Relaxed structures from a DFT study of C in place of N at the 180° domain wall on (21-30) in wurtzite AlN

They can include metastable forms and reference structures, such as a clean host or a free molecule. Learned potentials proposed many of the starting structures, and made any amorphous part.

The defect with the wall at one place (Al108CN107, charge -1), relaxed in r2SCAN+rVV10:
216
Lattice="9.8285 0 0 0 8.3758 0 -0.0001 2.9919 28.0527" pbc="T T T"
N 2.592 0.246 0.378
N 7.506 0.246 0.378
Al 4.516 0.258 0.385
Al 9.43 0.258 0.385
N 0.134 2.029 0.724
Al 2.058 2.015 0.728
N 5.048 2.028 0.724
Al 6.972 2.015 0.728
N 2.588 5.638 1.417
Al 4.516 5.641 1.428
N 7.502 5.638 1.418
Al 9.43 5.641 1.428
N 0.146 7.427 1.743
Al 2.041 7.421 1.737
N 5.061 7.426 1.744
Al 6.955 7.421 1.738
N 2.601 2.643 2.433
Al 4.499 2.641 2.433
N 7.515 2.643 2.434
Al 9.413 2.641 2.432
N 0.144 4.431 2.779
Al 2.043 4.436 2.777
N 5.059 4.431 2.78
Al 6.957 4.436 2.778
N 2.598 8.026 3.463
Al 4.499 8.027 3.474
N 7.512 8.026 3.465
Al 9.413 8.028 3.474
N 0.141 1.445 3.811
Al 2.043 1.443 3.818
N 5.055 1.444 3.812
Al 6.957 1.443 3.82
N 2.598 5.032 4.501
Al 4.5 5.031 4.512
N 7.512 5.032 4.503
Al 9.414 5.032 4.512
N 0.14 6.827 4.841
Al 2.044 6.828 4.848
N 5.055 6.826 4.843
Al 6.958 6.828 4.852
N 2.598 2.042 5.535
Al 4.501 2.041 5.545
N 7.512 2.042 5.538
Al 9.415 2.042 5.545
N 0.14 3.835 5.882
Al 2.043 3.836 5.889
N 5.055 3.835 5.883
Al 6.958 3.836 5.893
N 2.599 7.426 6.564
Al 4.501 7.424 6.579
N 7.511 7.426 6.57
Al 9.414 7.426 6.577
N 0.14 0.844 6.913
Al 2.043 0.844 6.924
N 5.055 0.843 6.915
Al 6.958 0.845 6.928
N 2.598 4.433 7.606
Al 4.502 4.432 7.621
N 7.512 4.434 7.611
Al 9.415 4.433 7.621
N 0.139 6.23 7.939
N 5.057 6.228 7.947
Al 2.041 6.229 7.952
Al 6.958 6.229 7.962
N 2.598 1.441 8.638
N 7.512 1.441 8.644
Al 4.501 1.442 8.653
Al 9.414 1.444 8.652
N 0.136 3.236 8.988
Al 2.037 3.233 8.995
N 5.059 3.234 8.987
Al 6.961 3.236 9.006
N 2.607 6.833 9.657
Al 4.5 6.825 9.688
N 7.513 6.827 9.679
Al 9.415 6.823 9.685
N 0.142 8.614 10.011
Al 2.039 8.615 10.032
N 5.061 8.617 10.02
Al 6.957 8.619 10.041
N 2.604 3.83 10.704
Al 4.493 3.839 10.729
N 7.517 3.836 10.727
Al 9.419 3.847 10.751
N 0.152 5.631 11.008
Al 2.069 5.623 11.027
N 5.032 5.621 11.034
Al 6.961 5.624 11.059
N 2.6 9.221 11.722
Al 4.519 9.242 11.741
N 7.497 9.233 11.738
Al 9.427 9.245 11.734
N 0.155 2.615 12.061
Al 2.067 2.612 12.075
N 5.036 2.639 12.078
Al 6.96 2.628 12.102
Al 0.254 6.239 12.848
N 2.205 6.242 12.804
N 7.022 6.235 12.847
Al 5.109 6.235 12.864
Al 2.695 7.999 13.193
N 4.615 8.025 13.199
Al 7.611 7.981 13.198
N 9.537 8.027 13.172
Al 0.251 3.229 13.896
N 2.207 3.193 13.871
Al 5.107 3.249 13.903
N 7.023 3.229 13.899
Al 2.626 5.019 14.21
N 4.554 5.032 14.224
Al 7.649 5.019 14.207
C 9.564 5.026 14.215
Al 0.242 8.595 14.904
N 2.145 8.603 14.911
Al 5.172 8.62 14.907
N 7.067 8.614 14.911
Al 2.706 2.02 15.249
Al 7.625 2.04 15.238
N 4.602 2.025 15.273
N 9.522 2 15.26
Al 5.138 5.627 15.942
Al 0.258 5.625 15.951
N 2.179 5.634 15.986
N 7.027 5.63 15.962
Al 2.707 7.419 16.297
N 4.607 7.433 16.3
Al 7.622 7.407 16.289
N 9.522 7.432 16.325
Al 0.241 2.639 16.972
N 2.147 2.632 16.986
Al 5.168 2.634 16.983
N 7.069 2.633 16.986
Al 2.706 4.427 17.331
N 4.606 4.421 17.343
Al 7.621 4.437 17.314
N 9.522 4.426 17.368
Al 0.248 8.027 18.022
N 2.153 8.026 18.034
Al 5.165 8.022 18.014
N 7.065 8.023 18.029
Al 2.704 9.819 18.361
N 4.609 9.816 18.376
Al 7.624 9.817 18.358
N 9.525 9.821 18.38
Al 0.249 5.029 19.061
N 2.153 5.029 19.073
Al 5.166 5.028 19.05
N 7.065 5.031 19.066
Al 2.706 6.825 19.398
N 4.609 6.824 19.408
Al 7.622 6.825 19.396
N 9.525 6.827 19.417
Al 0.25 10.419 20.09
N 2.153 10.417 20.102
Al 5.165 10.415 20.088
N 7.067 10.416 20.1
Al 2.709 3.835 20.437
N 4.611 3.833 20.447
Al 7.623 3.835 20.432
N 9.524 3.834 20.457
Al 0.251 7.425 21.127
N 2.154 7.425 21.138
Al 5.165 7.424 21.123
N 7.067 7.425 21.136
Al 2.708 9.22 21.47
N 4.611 9.218 21.481
Al 7.623 9.22 21.469
N 9.525 9.22 21.483
Al 0.251 4.433 22.166
N 2.154 4.434 22.174
Al 5.166 4.432 22.162
N 7.067 4.434 22.171
Al 2.708 6.228 22.507
N 4.611 6.227 22.515
Al 7.622 6.228 22.506
N 9.525 6.228 22.518
Al 0.25 9.818 23.201
N 2.154 9.819 23.207
Al 5.165 9.817 23.199
N 7.068 9.818 23.206
Al 2.71 3.237 23.542
Al 7.623 3.238 23.54
N 4.611 3.237 23.551
N 9.525 3.237 23.554
Al 0.251 6.827 24.234
N 2.154 6.825 24.241
Al 5.165 6.826 24.232
N 7.068 6.825 24.241
Al 2.71 8.618 24.576
N 4.611 8.619 24.587
Al 7.624 8.618 24.576
N 9.525 8.62 24.588
Al 0.252 3.833 25.276
N 2.15 3.838 25.274
Al 5.166 3.833 25.274
N 7.064 3.838 25.273
Al 2.71 5.628 25.619
N 4.608 5.626 25.618
Al 7.624 5.628 25.619
N 9.522 5.627 25.62
Al 0.253 9.225 26.314
N 2.148 9.219 26.308
Al 5.168 9.225 26.313
N 7.062 9.219 26.308
Al 2.693 11.004 26.624
N 4.621 11.007 26.635
Al 7.607 11.004 26.624
N 9.535 11.007 26.636
N 2.161 6.241 27.328
N 7.075 6.241 27.328
Al 0.236 6.255 27.324
Al 5.151 6.254 27.323
Al 2.693 8.012 27.667
N 4.617 8.023 27.674
Al 7.607 8.012 27.667
N 9.531 8.024 27.675

The defect with the wall at one place (Al108CN107, charge -1), relaxed in r2SCAN+rVV10:
216
Lattice="9.8285 0 0 0 8.3758 0 -0.0001 2.9919 28.0527" pbc="T T T"
N 2.592 0.246 0.378
N 7.505 0.246 0.378
Al 4.516 0.258 0.385
Al 9.429 0.258 0.385
N 0.133 2.028 0.724
Al 2.058 2.015 0.729
N 5.047 2.028 0.725
Al 6.972 2.015 0.729
N 2.588 5.638 1.417
Al 4.516 5.641 1.428
N 7.501 5.638 1.417
Al 9.43 5.641 1.428
N 0.145 7.426 1.743
Al 2.04 7.42 1.738
N 5.06 7.426 1.745
Al 6.954 7.42 1.738
N 2.6 2.643 2.434
Al 4.497 2.641 2.433
N 7.514 2.643 2.434
Al 9.411 2.641 2.432
N 0.143 4.431 2.779
Al 2.041 4.436 2.777
N 5.057 4.431 2.78
Al 6.955 4.436 2.778
N 2.596 8.026 3.464
Al 4.497 8.027 3.476
N 7.51 8.026 3.465
Al 9.411 8.028 3.474
N 0.139 1.445 3.811
Al 2.041 1.442 3.819
N 5.053 1.444 3.813
Al 6.955 1.443 3.819
N 2.596 5.032 4.501
Al 4.497 5.031 4.512
N 7.509 5.032 4.502
Al 9.411 5.032 4.511
N 0.138 6.827 4.841
Al 2.042 6.828 4.85
N 5.052 6.826 4.845
Al 6.955 6.828 4.851
N 2.595 2.041 5.536
Al 4.498 2.041 5.546
N 7.509 2.042 5.537
Al 9.412 2.042 5.544
N 0.137 3.835 5.88
Al 2.04 3.836 5.889
N 5.052 3.835 5.883
Al 6.955 3.836 5.891
N 2.595 7.426 6.567
Al 4.497 7.425 6.582
N 7.508 7.427 6.569
Al 9.411 7.427 6.575
N 0.137 0.845 6.913
Al 2.04 0.844 6.926
N 5.051 0.844 6.918
Al 6.954 0.845 6.928
N 2.595 4.433 7.604
Al 4.497 4.432 7.62
N 7.508 4.434 7.608
Al 9.411 4.434 7.617
N 0.137 6.229 7.936
Al 2.039 6.227 7.957
N 5.051 6.226 7.95
Al 6.952 6.229 7.961
N 2.595 1.443 8.641
N 7.508 1.444 8.644
Al 4.498 1.442 8.659
Al 9.412 1.445 8.653
N 0.135 3.239 8.984
Al 2.035 3.238 8.996
N 5.053 3.237 8.989
Al 6.956 3.239 9.004
N 2.598 6.824 9.666
Al 4.498 6.823 9.692
N 7.503 6.826 9.672
Al 9.406 6.827 9.673
N 0.135 8.617 10.011
Al 2.037 8.611 10.026
N 5.054 8.617 10.025
Al 6.953 8.619 10.034
N 2.598 3.837 10.707
Al 4.494 3.835 10.732
N 7.511 3.837 10.721
Al 9.415 3.84 10.741
N 0.14 5.639 11.019
Al 2.031 5.63 11.064
N 5.05 5.624 11.063
Al 6.95 5.632 11.081
N 2.609 9.203 11.736
Al 4.497 9.217 11.772
N 7.508 9.224 11.75
Al 9.407 9.229 11.756
N 0.149 2.611 12.051
Al 2.068 2.61 12.066
N 5.032 2.629 12.078
Al 6.959 2.634 12.094
Al 4.495 6.239 12.798
N 7.489 6.25 12.761
N 2.586 6.251 12.751
Al 9.444 6.26 12.768
Al 2.048 8.01 13.112
N 5.042 8.021 13.13
Al 6.97 8.003 13.118
N 0.132 8.053 13.105
Al 0.26 3.216 13.885
N 2.206 3.17 13.863
N 7.034 3.233 13.893
Al 5.107 3.26 13.899
Al 2.535 5.008 14.225
N 4.544 5.015 14.243
Al 7.686 4.994 14.238
C 9.65 5.027 14.218
Al 0.228 8.602 14.936
N 2.162 8.602 14.93
Al 5.154 8.625 14.938
N 7.079 8.619 14.927
Al 2.715 2.011 15.244
Al 7.627 2.033 15.234
N 4.607 2.028 15.271
N 9.52 2.004 15.261
Al 5.143 5.62 15.926
Al 0.27 5.63 15.965
N 2.18 5.639 16.008
N 7.04 5.627 15.951
Al 2.716 7.419 16.296
N 4.613 7.425 16.303
Al 7.625 7.41 16.281
N 9.52 7.431 16.331
Al 0.247 2.643 16.972
N 2.153 2.633 16.983
Al 5.173 2.636 16.983
N 7.074 2.634 16.985
Al 2.717 4.426 17.336
N 4.617 4.422 17.344
Al 7.624 4.435 17.317
N 9.524 4.427 17.371
Al 0.254 8.028 18.027
N 2.158 8.026 18.037
Al 5.171 8.019 18.018
N 7.069 8.021 18.028
Al 2.708 9.819 18.359
N 4.613 9.815 18.374
Al 7.628 9.816 18.355
N 9.529 9.822 18.378
Al 0.254 5.028 19.064
N 2.158 5.028 19.077
Al 5.17 5.028 19.051
N 7.07 5.031 19.066
Al 2.71 6.824 19.399
N 4.613 6.823 19.41
Al 7.626 6.825 19.396
N 9.529 6.826 19.419
Al 0.253 10.419 20.09
N 2.157 10.417 20.102
Al 5.169 10.414 20.088
N 7.071 10.415 20.098
Al 2.713 3.834 20.439
N 4.615 3.832 20.448
Al 7.626 3.835 20.433
N 9.527 3.833 20.458
Al 0.254 7.425 21.129
N 2.157 7.425 21.139
Al 5.168 7.423 21.124
N 7.071 7.425 21.136
Al 2.711 9.219 21.47
N 4.614 9.218 21.481
Al 7.626 9.219 21.469
N 9.528 9.22 21.483
Al 0.254 4.432 22.167
N 2.157 4.433 22.175
Al 5.169 4.432 22.162
N 7.07 4.433 22.171
Al 2.711 6.227 22.508
N 4.614 6.226 22.516
Al 7.625 6.227 22.506
N 9.528 6.227 22.519
Al 0.252 9.818 23.201
N 2.156 9.818 23.208
Al 5.167 9.817 23.199
N 7.07 9.818 23.206
Al 2.712 3.237 23.543
Al 7.625 3.237 23.541
N 4.613 3.236 23.552
N 9.527 3.236 23.555
Al 0.253 6.827 24.235
N 2.156 6.825 24.242
Al 5.167 6.826 24.233
N 7.07 6.824 24.241
Al 2.711 8.618 24.577
N 4.613 8.619 24.587
Al 7.626 8.618 24.576
N 9.527 8.619 24.588
Al 0.253 3.833 25.277
N 2.152 3.838 25.275
Al 5.168 3.833 25.275
N 7.066 3.838 25.273
Al 2.711 5.628 25.62
N 4.609 5.626 25.619
Al 7.625 5.628 25.619
N 9.523 5.626 25.62
Al 0.254 9.225 26.314
N 2.149 9.218 26.308
Al 5.169 9.224 26.314
N 7.063 9.218 26.308
Al 2.694 11.004 26.625
N 4.622 11.007 26.636
Al 7.607 11.004 26.624
N 9.535 11.007 26.636
N 2.161 6.241 27.329
N 7.075 6.24 27.328
Al 0.237 6.254 27.324
Al 5.151 6.254 27.324
Al 2.694 8.011 27.667
N 4.618 8.023 27.674
Al 7.607 8.011 27.667
N 9.532 8.023 27.674

The defect with the wall at one place (Al108CN107, charge -1), relaxed in r2SCAN+rVV10:
216
Lattice="9.8285 0 0 0 8.3758 0 -0.0001 2.9919 28.0527" pbc="T T T"
N 2.595 0.246 0.379
N 7.508 0.246 0.379
Al 4.519 0.258 0.386
Al 9.433 0.258 0.386
N 0.137 2.028 0.725
Al 2.061 2.015 0.73
N 5.05 2.029 0.725
Al 6.975 2.015 0.729
N 2.591 5.637 1.419
Al 4.519 5.641 1.429
N 7.505 5.638 1.418
Al 9.433 5.641 1.429
N 0.149 7.427 1.745
Al 2.043 7.42 1.739
N 5.063 7.426 1.745
Al 6.957 7.42 1.738
N 2.603 2.643 2.435
Al 4.5 2.641 2.434
N 7.517 2.643 2.434
Al 9.415 2.641 2.433
N 0.146 4.431 2.78
Al 2.044 4.436 2.779
N 5.06 4.431 2.781
Al 6.958 4.436 2.778
N 2.599 8.026 3.466
Al 4.5 8.027 3.476
N 7.513 8.026 3.465
Al 9.414 8.027 3.475
N 0.142 1.445 3.812
Al 2.044 1.443 3.82
N 5.056 1.444 3.813
Al 6.958 1.443 3.819
N 2.598 5.032 4.503
Al 4.5 5.031 4.513
N 7.512 5.032 4.503
Al 9.414 5.032 4.512
N 0.141 6.827 4.843
N 5.055 6.826 4.845
Al 2.044 6.828 4.853
Al 6.958 6.828 4.851
N 2.598 2.042 5.538
Al 4.5 2.041 5.546
N 7.512 2.042 5.537
Al 9.415 2.042 5.545
N 0.14 3.835 5.882
Al 2.043 3.836 5.893
N 5.054 3.835 5.883
Al 6.957 3.836 5.891
N 2.597 7.426 6.571
Al 4.499 7.425 6.582
N 7.511 7.427 6.567
Al 9.414 7.426 6.577
N 0.14 0.845 6.914
Al 2.042 0.845 6.928
N 5.054 0.843 6.917
Al 6.956 0.845 6.926
N 2.596 4.434 7.609
Al 4.499 4.433 7.62
N 7.511 4.434 7.607
Al 9.414 4.434 7.619
N 0.14 6.229 7.94
N 5.052 6.228 7.95
Al 2.042 6.229 7.964
Al 6.955 6.229 7.958
N 2.597 1.444 8.643
N 7.51 1.443 8.64
Al 4.499 1.442 8.656
Al 9.413 1.444 8.653
N 0.137 3.237 8.987
Al 2.038 3.238 9.004
N 5.055 3.236 8.987
Al 6.959 3.238 9.003
N 2.598 6.828 9.678
Al 4.498 6.824 9.693
N 7.509 6.827 9.665
Al 9.414 6.827 9.679
N 0.139 8.62 10.012
Al 2.04 8.621 10.034
N 5.053 8.62 10.023
Al 6.955 8.618 10.029
N 2.594 3.832 10.717
Al 4.494 3.835 10.726
N 7.513 3.834 10.717
Al 9.42 3.842 10.737
N 0.143 5.641 11.031
Al 2.042 5.63 11.079
N 5.051 5.625 11.054
Al 6.949 5.63 11.06
N 2.601 9.218 11.75
N 7.512 9.219 11.739
Al 4.494 9.218 11.768
Al 9.414 9.218 11.755
N 0.145 2.615 12.081
Al 2.042 2.636 12.122
N 5.054 2.632 12.086
Al 6.947 2.627 12.105
N 7.49 6.255 12.747
N 2.629 6.222 12.791
Al 4.523 6.22 12.82
Al 9.398 6.245 12.791
N 0.135 8.039 13.105
Al 2.06 7.999 13.113
N 5.041 8.024 13.122
Al 6.966 8.014 13.106
N 2.631 3.246 13.811
N 7.461 3.18 13.815
Al 9.408 3.23 13.813
Al 4.557 3.275 13.82
C 0.021 5.032 14.188
Al 1.982 5.008 14.155
N 5.124 5.031 14.159
Al 7.131 5.019 14.173
Al 0.236 8.607 14.931
N 2.167 8.612 14.924
Al 5.152 8.624 14.931
N 7.073 8.593 14.928
Al 2.704 2.014 15.259
N 4.63 2.021 15.279
Al 7.604 1.986 15.274
N 9.519 1.986 15.285
Al 0.228 5.635 15.991
N 2.186 5.637 15.99
Al 5.171 5.629 15.954
N 7.083 5.635 16.003
Al 2.717 7.408 16.282
N 4.614 7.421 16.299
Al 7.639 7.41 16.294
N 9.528 7.439 16.335
Al 0.254 2.641 16.966
N 2.156 2.637 16.982
Al 5.176 2.637 16.977
N 7.072 2.633 16.995
Al 2.718 4.434 17.317
N 4.619 4.423 17.337
Al 7.638 4.428 17.332
N 9.53 4.419 17.381
Al 0.263 8.032 18.03
N 2.165 8.026 18.031
Al 5.172 8.023 18.016
N 7.072 8.025 18.034
Al 2.713 9.819 18.358
N 4.617 9.817 18.374
Al 7.634 9.815 18.366
N 9.535 9.823 18.383
Al 0.263 5.027 19.07
N 2.166 5.028 19.071
Al 5.173 5.028 19.052
N 7.073 5.028 19.074
Al 2.716 6.825 19.395
N 4.619 6.824 19.408
Al 7.63 6.824 19.398
N 9.534 6.826 19.418
Al 0.259 10.419 20.093
N 2.162 10.417 20.101
Al 5.173 10.415 20.088
N 7.075 10.416 20.104
Al 2.718 3.835 20.436
N 4.619 3.832 20.447
Al 7.631 3.835 20.439
N 9.533 3.833 20.461
Al 0.259 7.425 21.13
N 2.162 7.425 21.137
Al 5.173 7.423 21.124
N 7.075 7.424 21.138
Al 2.716 9.219 21.47
N 4.618 9.218 21.481
Al 7.63 9.219 21.472
N 9.533 9.219 21.485
Al 0.259 4.433 22.17
N 2.162 4.433 22.174
Al 5.172 4.432 22.163
N 7.074 4.433 22.175
Al 2.716 6.228 22.508
N 4.618 6.227 22.515
Al 7.629 6.227 22.508
N 9.532 6.227 22.52
Al 0.257 9.818 23.202
N 2.161 9.818 23.208
Al 5.171 9.817 23.2
N 7.075 9.818 23.209
Al 2.716 3.237 23.543
Al 7.63 3.237 23.543
N 4.617 3.236 23.552
N 9.531 3.236 23.556
Al 0.257 6.827 24.236
N 2.16 6.824 24.242
Al 5.171 6.826 24.233
N 7.074 6.824 24.242
Al 2.716 8.618 24.577
N 4.617 8.619 24.587
Al 7.63 8.617 24.578
N 9.531 8.619 24.589
Al 0.257 3.833 25.278
N 2.156 3.838 25.275
Al 5.171 3.833 25.276
N 7.069 3.838 25.275
Al 2.715 5.628 25.62
N 4.613 5.626 25.619
Al 7.629 5.628 25.621
N 9.527 5.626 25.621
Al 0.258 9.225 26.316
N 2.153 9.218 26.309
Al 5.172 9.224 26.314
N 7.067 9.218 26.309
Al 2.697 11.004 26.625
N 4.625 11.007 26.636
Al 7.611 11.004 26.625
N 9.539 11.007 26.638
N 2.165 6.24 27.329
N 7.079 6.24 27.329
Al 0.24 6.254 27.325
Al 5.154 6.254 27.325
Al 2.697 8.011 27.668
N 4.621 8.023 27.675
Al 7.611 8.011 27.668
N 9.535 8.023 27.676

The defect with the wall at one place (Al108CN107, charge -1), relaxed in r2SCAN+rVV10:
216
Lattice="9.8285 0 0 0 8.3758 0 -0.0001 2.9919 28.0527" pbc="T T T"
N 2.595 0.246 0.379
N 7.508 0.246 0.379
Al 4.519 0.258 0.386
Al 9.433 0.258 0.386
N 0.137 2.028 0.726
Al 2.061 2.015 0.73
N 5.051 2.029 0.725
Al 6.975 2.015 0.729
N 2.591 5.637 1.419
Al 4.519 5.641 1.429
N 7.504 5.637 1.418
Al 9.433 5.641 1.429
N 0.149 7.427 1.744
Al 2.043 7.42 1.739
N 5.063 7.426 1.745
Al 6.957 7.42 1.738
N 2.603 2.643 2.435
Al 4.5 2.641 2.434
N 7.517 2.643 2.435
Al 9.415 2.641 2.433
N 0.146 4.431 2.78
Al 2.044 4.436 2.779
N 5.06 4.431 2.781
Al 6.959 4.435 2.778
N 2.599 8.025 3.466
Al 4.5 8.027 3.476
N 7.513 8.026 3.465
Al 9.414 8.027 3.475
N 0.142 1.444 3.812
Al 2.044 1.442 3.821
N 5.056 1.444 3.813
Al 6.958 1.442 3.82
N 2.598 5.031 4.504
Al 4.5 5.031 4.513
N 7.513 5.031 4.503
Al 9.415 5.031 4.512
N 0.141 6.827 4.842
N 5.055 6.826 4.845
Al 2.045 6.827 4.853
Al 6.958 6.827 4.85
N 2.598 2.041 5.539
Al 4.5 2.041 5.547
N 7.512 2.041 5.537
Al 9.415 2.041 5.545
N 0.141 3.834 5.882
Al 2.043 3.836 5.893
N 5.055 3.834 5.883
Al 6.958 3.835 5.891
N 2.597 7.426 6.571
Al 4.499 7.425 6.582
N 7.511 7.426 6.567
Al 9.414 7.426 6.577
N 0.14 0.844 6.914
Al 2.043 0.844 6.929
N 5.054 0.843 6.917
Al 6.957 0.844 6.927
N 2.597 4.433 7.61
Al 4.499 4.432 7.621
N 7.511 4.433 7.607
Al 9.414 4.433 7.62
N 0.141 6.228 7.938
N 5.053 6.227 7.949
Al 2.042 6.228 7.964
Al 6.955 6.228 7.956
N 2.597 1.443 8.644
N 7.51 1.443 8.641
Al 4.5 1.441 8.657
Al 9.414 1.444 8.653
N 0.138 3.237 8.988
Al 2.039 3.237 9.005
N 5.055 3.235 8.989
Al 6.959 3.237 9.003
N 2.599 6.827 9.676
Al 4.497 6.824 9.691
N 7.509 6.827 9.663
Al 9.414 6.826 9.676
N 0.14 8.617 10.011
Al 2.042 8.619 10.038
N 5.054 8.618 10.023
Al 6.956 8.616 10.031
N 2.595 3.833 10.719
Al 4.496 3.833 10.73
N 7.513 3.835 10.718
Al 9.421 3.841 10.741
N 0.144 5.642 11.029
Al 2.043 5.633 11.079
N 5.051 5.626 11.052
Al 6.949 5.633 11.059
N 7.509 9.214 11.741
N 2.6 9.211 11.753
Al 4.497 9.217 11.763
Al 9.414 9.219 11.75
N 0.145 2.615 12.082
Al 2.043 2.632 12.116
N 5.05 2.633 12.094
Al 6.949 2.626 12.1
N 7.487 6.26 12.745
N 2.628 6.224 12.792
Al 4.528 6.211 12.818
Al 9.398 6.239 12.784
N 0.147 8.042 13.119
Al 2.042 8.005 13.145
N 5.056 8.027 13.14
Al 6.952 8.021 13.138
N 2.63 3.228 13.833
N 7.491 3.168 13.82
Al 9.399 3.208 13.842
Al 4.527 3.255 13.847
Al 1.978 5.013 14.148
C 0.012 5.027 14.182
N 5.122 5.019 14.153
Al 7.143 5.019 14.166
N 2.593 8.623 14.856
Al 4.514 8.642 14.852
N 7.508 8.605 14.857
Al 9.44 8.615 14.853
N 0.138 1.998 15.214
Al 2.059 2.025 15.186
N 5.05 2.03 15.213
Al 6.973 2.001 15.192
Al 5.174 5.632 15.944
Al 0.226 5.64 15.984
N 2.178 5.631 15.986
N 7.081 5.628 15.997
Al 2.7 7.388 16.31
N 4.628 7.409 16.31
Al 7.622 7.391 16.322
N 9.537 7.427 16.35
Al 0.238 2.649 17.001
N 2.169 2.643 17.005
Al 5.158 2.647 17.006
N 7.086 2.637 17.007
Al 2.719 4.43 17.314
N 4.617 4.43 17.336
Al 7.639 4.423 17.328
N 9.527 4.425 17.381
Al 0.264 8.032 18.025
N 2.163 8.029 18.034
Al 5.173 8.022 18.008
N 7.069 8.027 18.037
Al 2.715 9.822 18.354
N 4.614 9.814 18.375
Al 7.634 9.817 18.359
N 9.531 9.819 18.385
Al 0.264 5.032 19.07
N 2.166 5.032 19.07
Al 5.173 5.033 19.051
N 7.073 5.031 19.072
Al 2.716 6.826 19.399
N 4.618 6.827 19.409
Al 7.631 6.824 19.402
N 9.534 6.829 19.42
Al 0.26 10.419 20.096
N 2.162 10.416 20.102
Al 5.173 10.415 20.09
N 7.075 10.415 20.103
Al 2.716 3.835 20.434
N 4.619 3.833 20.445
Al 7.63 3.835 20.436
N 9.533 3.834 20.459
Al 0.259 7.426 21.131
N 2.162 7.426 21.139
Al 5.172 7.424 21.124
N 7.075 7.426 21.139
Al 2.715 9.221 21.471
N 4.618 9.219 21.482
Al 7.63 9.22 21.472
N 9.533 9.22 21.486
Al 0.259 4.433 22.169
N 2.162 4.434 22.174
Al 5.172 4.432 22.162
N 7.074 4.434 22.174
Al 2.715 6.228 22.508
N 4.618 6.227 22.515
Al 7.629 6.228 22.509
N 9.532 6.228 22.52
Al 0.257 9.818 23.203
N 2.16 9.819 23.209
Al 5.171 9.817 23.201
N 7.074 9.819 23.209
Al 2.716 3.238 23.542
Al 7.629 3.238 23.543
N 4.617 3.237 23.551
N 9.531 3.237 23.556
Al 0.257 6.827 24.236
N 2.16 6.825 24.242
Al 5.171 6.826 24.233
N 7.073 6.825 24.242
Al 2.715 8.618 24.578
N 4.617 8.62 24.588
Al 7.629 8.618 24.578
N 9.531 8.62 24.59
Al 0.257 3.834 25.278
N 2.155 3.838 25.275
Al 5.171 3.833 25.276
N 7.069 3.838 25.275
Al 2.715 5.628 25.621
N 4.612 5.626 25.619
Al 7.629 5.628 25.621
N 9.527 5.627 25.621
Al 0.258 9.225 26.316
N 2.153 9.218 26.309
Al 5.172 9.225 26.315
N 7.067 9.219 26.309
Al 2.697 11.004 26.625
N 4.625 11.007 26.636
Al 7.611 11.004 26.625
N 9.539 11.007 26.637
N 2.165 6.241 27.33
N 7.079 6.241 27.329
Al 0.24 6.255 27.326
Al 5.154 6.254 27.325
Al 2.697 8.011 27.668
N 4.621 8.024 27.675
Al 7.611 8.011 27.668
N 9.535 8.024 27.676
